Relaxed surfaces of Ac2AuPd5 (P4/mmm)

Miller indices refer to the conventional cell with roughly a = 4.4 Å, c = 8.7 Å. A slab's termination, or an adsorbate's site, needn't be the most stable one. Unless it was free, the lattice is the bulk crystal's, which may come from another functional.

A (112) slab with H added as an adsorbate (6 Ac, 3 Au, 1 H and 15 Pd atoms), relaxed in RPBE with the first 16 atoms held:
25
Lattice="6.2942 0 0 0 10.6266 0 0 0 20.878" pbc="T T F"
Ac 3.147 8.745 6.446
Ac 0 3.396 6.561
Au 0 8.68 6.593
Pd 1.448 0.633 6.832
Pd 4.846 0.633 6.832
Pd 1.623 6.055 6.792
Pd 4.671 6.055 6.792
Pd 3.147 3.521 6.857
Pd 0 1.585 9.189
Ac 3.147 1.585 9.189
Pd 1.58 4.264 9.202
Pd 4.714 4.264 9.202
Ac 0 6.899 9.189
Au 3.147 6.899 9.189
Pd 1.58 9.533 9.176
Pd 4.714 9.533 9.176
Pd 0.021 3.45 11.288
Pd 4.603 7.846 11.544
Pd 1.727 7.857 11.537
Pd 3.193 10.248 11.584
Ac 6.244 10.614 11.771
Ac 3.177 4.949 11.855
Pd 2.209 2.098 12.146
Au 0.018 5.905 12.506
H 3.327 0.884 12.804

A (112) slab with H added as an adsorbate (6 Ac, 3 Au, 1 H and 15 Pd atoms), relaxed in RPBE with the first 16 atoms held:
25
Lattice="6.2942 0 0 0 10.6266 0 0 0 20.878" pbc="T T F"
Ac 3.147 8.745 6.446
Ac 0 3.396 6.561
Au 0 8.68 6.593
Pd 1.448 0.633 6.832
Pd 4.846 0.633 6.832
Pd 1.623 6.055 6.792
Pd 4.671 6.055 6.792
Pd 3.147 3.521 6.857
Pd 0 1.585 9.189
Ac 3.147 1.585 9.189
Pd 1.58 4.264 9.202
Pd 4.714 4.264 9.202
Ac 0 6.899 9.189
Au 3.147 6.899 9.189
Pd 1.58 9.533 9.176
Pd 4.714 9.533 9.176
Pd 1.547 2.452 11.643
Pd 4.747 2.452 11.643
Pd 1.661 7.803 11.563
Pd 4.633 7.803 11.563
Pd 3.147 10.426 11.631
Au 0 4.944 11.714
Ac 0 10.383 11.817
Ac 3.147 5.104 11.925
H 3.147 1.588 12.226

A (112) slab (6 Ac, 3 Au and 15 Pd atoms), relaxed in RPBE with the first 16 atoms held:
24
Lattice="6.2942 0 0 0 10.6266 0 0 0 20.878" pbc="T T F"
Ac 3.147 8.745 6.446
Ac 0 3.396 6.561
Au 0 8.68 6.593
Pd 1.448 0.633 6.832
Pd 4.846 0.633 6.832
Pd 1.623 6.055 6.792
Pd 4.671 6.055 6.792
Pd 3.147 3.521 6.857
Pd 0 1.585 9.189
Ac 3.147 1.585 9.189
Pd 1.58 4.264 9.202
Pd 4.714 4.264 9.202
Ac 0 6.899 9.189
Au 3.147 6.899 9.189
Pd 1.58 9.533 9.176
Pd 4.714 9.533 9.176
Pd 0.008 3.368 11.289
Pd 3.167 10.222 11.512
Pd 1.716 7.856 11.556
Pd 4.608 7.85 11.564
Ac 3.193 4.916 11.849
Ac 6.238 10.623 11.787
Pd 2.289 2.092 12.18
Au 0.02 5.876 12.472

A (112) slab with OH added as an adsorbate (6 Ac, 3 Au, 1 H, 1 O and 15 Pd atoms), relaxed in RPBE with the first 16 atoms held:
26
Lattice="6.2942 0 0 0 10.6266 0 0 0 20.878" pbc="T T F"
Ac 3.147 8.745 6.446
Ac 0 3.396 6.561
Au 0 8.68 6.593
Pd 1.448 0.633 6.832
Pd 4.846 0.633 6.832
Pd 1.623 6.055 6.792
Pd 4.671 6.055 6.792
Pd 3.147 3.521 6.857
Pd 0 1.585 9.189
Ac 3.147 1.585 9.189
Pd 1.58 4.264 9.202
Pd 4.714 4.264 9.202
Ac 0 6.899 9.189
Au 3.147 6.899 9.189
Pd 1.58 9.533 9.176
Pd 4.714 9.533 9.176
Pd 1.463 2.486 11.523
Pd 4.829 2.484 11.523
Pd 1.644 7.768 11.546
Pd 4.651 7.767 11.546
Pd 3.148 10.286 11.508
Au 6.293 5.016 11.645
Ac 0 10.398 11.844
Ac 3.146 5.053 12.493
O 3.146 5.01 14.698
H 3.125 5.015 15.663

A (112) slab with OH added as an adsorbate (6 Ac, 3 Au, 1 H, 1 O and 15 Pd atoms), relaxed in RPBE with the first 16 atoms held:
26
Lattice="6.2942 0 0 0 10.6266 0 0 0 20.878" pbc="T T F"
Ac 3.147 8.745 6.446
Ac 0 3.396 6.561
Au 0 8.68 6.593
Pd 1.448 0.633 6.832
Pd 4.846 0.633 6.832
Pd 1.623 6.055 6.792
Pd 4.671 6.055 6.792
Pd 3.147 3.521 6.857
Pd 0 1.585 9.189
Ac 3.147 1.585 9.189
Pd 1.58 4.264 9.202
Pd 4.714 4.264 9.202
Ac 0 6.899 9.189
Au 3.147 6.899 9.189
Pd 1.58 9.533 9.176
Pd 4.714 9.533 9.176
Pd 4.644 7.854 11.491
Pd 3.193 10.421 11.536
Pd 4.72 2.346 11.611
Pd 1.541 2.41 11.584
Au 6.205 4.731 11.583
Pd 1.721 7.956 11.566
Ac 0.024 10.413 11.857
Ac 3.066 5.124 12.135
O 2.178 6.67 13.635
H 1.393 6.774 14.193

A (112) slab (6 Ac, 3 Au and 15 Pd atoms), relaxed in RPBE with the first 16 atoms held:
24
Lattice="6.2942 0 0 0 10.6266 0 0 0 20.878" pbc="T T F"
Ac 3.147 8.745 6.446
Ac 0 3.396 6.561
Au 0 8.68 6.593
Pd 1.448 0.633 6.832
Pd 4.846 0.633 6.832
Pd 1.623 6.055 6.792
Pd 4.671 6.055 6.792
Pd 3.147 3.521 6.857
Pd 0 1.585 9.189
Ac 3.147 1.585 9.189
Pd 1.58 4.264 9.202
Pd 4.714 4.264 9.202
Ac 0 6.899 9.189
Au 3.147 6.899 9.189
Pd 1.58 9.533 9.176
Pd 4.714 9.533 9.176
Pd 1.444 2.548 11.547
Pd 4.85 2.548 11.547
Pd 3.147 10.278 11.519
Pd 1.619 7.745 11.583
Pd 4.675 7.745 11.583
Au 0 5.128 11.807
Ac 0 10.407 11.822
Ac 3.147 5.05 11.934
